Relaxed structures: In0.6875Ga0.3125As/In0.9375Al0.0625As0.25P0.75 on In0.5Al0.5As(001)

Each layer is strained to the substrate's lattice, and an alloy is one quasirandom cell.

Bulk In0.9375Al0.0625As0.25P0.75, strained in its (001) plane (1 Al, 4 As, 15 In and 12 P atoms), relaxed in r2SCAN+rVV10:
32
Lattice="8.3099 0 0 0 8.3099 0 0 0 11.8801" pbc="T T T"
In 4.202 8.309 0.716
In 8.261 8.269 0.749
In 4.163 4.157 0.761
In 8.303 4.195 0.796
As 2.086 8.305 2.238
P 6.222 8.304 2.243
P 2.098 4.162 2.269
P 6.213 4.161 2.269
In 6.213 2.062 3.721
In 6.207 6.248 3.73
In 2.101 2.1 3.778
In 2.107 6.212 3.787
P 8.291 2.083 5.187
P 8.291 6.227 5.187
P 4.18 1.981 5.278
P 4.18 6.331 5.278
In 4.2 4.161 6.644
Al 4.205 8.304 6.637
In 8.268 0 6.65
In 8.259 4.155 6.654
As 2.186 8.298 8.058
P 6.125 8.3 8.064
As 2.079 4.164 8.152
P 6.225 4.164 8.156
In 6.174 2.062 9.573
In 6.211 6.246 9.612
In 2.134 2.052 9.659
In 2.09 6.256 9.698
As 8.284 2.079 11.121
P 4.177 6.224 11.148
P 8.282 6.231 11.121
P 4.181 2.087 11.15

A superlattice of the two layers (1 Al, 29 As, 6 Ga, 41 In and 19 P atoms), relaxed in r2SCAN:
96
Lattice="8.3099 0 0 0 8.3099 0 0 0 35.9133" pbc="T T T"
Ga 4.153 0.007 0.709
In 4.162 4.149 0.717
In 8.304 4.153 0.714
In 0.004 0.003 0.752
As 2.198 0.007 2.208
As 6.114 0.014 2.195
As 2.078 4.149 2.26
As 6.233 4.14 2.264
In 2.121 2.075 3.817
In 6.19 2.069 3.82
In 2.125 6.236 3.799
In 6.191 6.24 3.77
As 0 2.068 5.335
As 8.295 6.245 5.287
As 4.177 6.133 5.414
As 4.155 2.181 5.46
Ga 4.173 4.179 6.898
In 8.284 4.178 6.88
In 4.175 8.293 6.875
In 8.282 8.29 6.877
As 2.178 4.253 8.328
As 6.125 4.155 8.415
As 2.076 8.214 8.387
As 6.225 0.002 8.475
In 2.108 2.084 9.8
Ga 6.185 2.078 9.81
Ga 2.117 6.232 9.792
Ga 6.196 6.233 9.801
As 0.004 6.211 11.091
As 8.206 2.096 11.181
As 4.155 6.318 11.221
As 4.244 1.986 11.308
In 4.171 4.175 12.736
In 8.293 4.18 12.721
Ga 4.178 8.286 12.725
In 8.292 8.283 12.692
As 2.168 8.306 14.156
As 6.146 8.285 14.202
As 2.072 4.153 14.265
As 6.237 4.169 14.295
In 2.09 2.048 15.792
In 6.225 2.057 15.798
In 6.221 6.245 15.831
In 2.096 6.256 15.794
As 0.003 2.076 17.36
As 4.157 2.087 17.374
As 0.012 6.228 17.369
As 4.149 6.221 17.393
In 4.191 0.004 18.919
In 8.276 8.309 18.922
In 4.149 4.15 18.976
In 0.012 4.152 18.969
As 2.08 0.004 20.436
P 6.233 0.002 20.414
P 6.227 4.152 20.442
P 2.09 4.151 20.475
In 6.217 2.06 21.903
In 6.22 6.249 21.894
In 2.102 2.096 21.978
In 2.099 6.214 21.968
P 8.288 2.08 23.371
P 8.289 6.229 23.365
P 4.186 6.332 23.437
P 4.187 1.98 23.457
In 4.203 4.166 24.807
In 8.259 4.156 24.823
Al 4.211 8.301 24.8
In 8.268 8.309 24.825
As 2.191 8.297 26.218
P 6.123 8.298 26.227
As 2.082 4.166 26.311
P 6.224 4.165 26.315
In 6.173 2.063 27.723
In 2.137 2.052 27.811
In 6.211 6.245 27.764
In 2.093 6.256 27.852
P 4.184 2.089 29.297
As 8.283 2.081 29.265
P 4.18 6.223 29.294
P 8.281 6.229 29.264
In 4.207 8.309 30.731
In 4.168 4.158 30.782
In 8.299 4.197 30.815
In 8.254 8.268 30.761
As 2.084 8.304 32.231
P 2.097 4.165 32.272
P 6.214 4.163 32.296
P 6.222 8.303 32.261
In 6.216 2.058 33.737
In 2.096 2.096 33.759
In 2.106 6.218 33.776
In 6.206 6.254 33.752
P 8.307 2.072 35.182
P 8.305 6.24 35.19
P 4.16 1.98 35.256
P 4.161 6.332 35.282
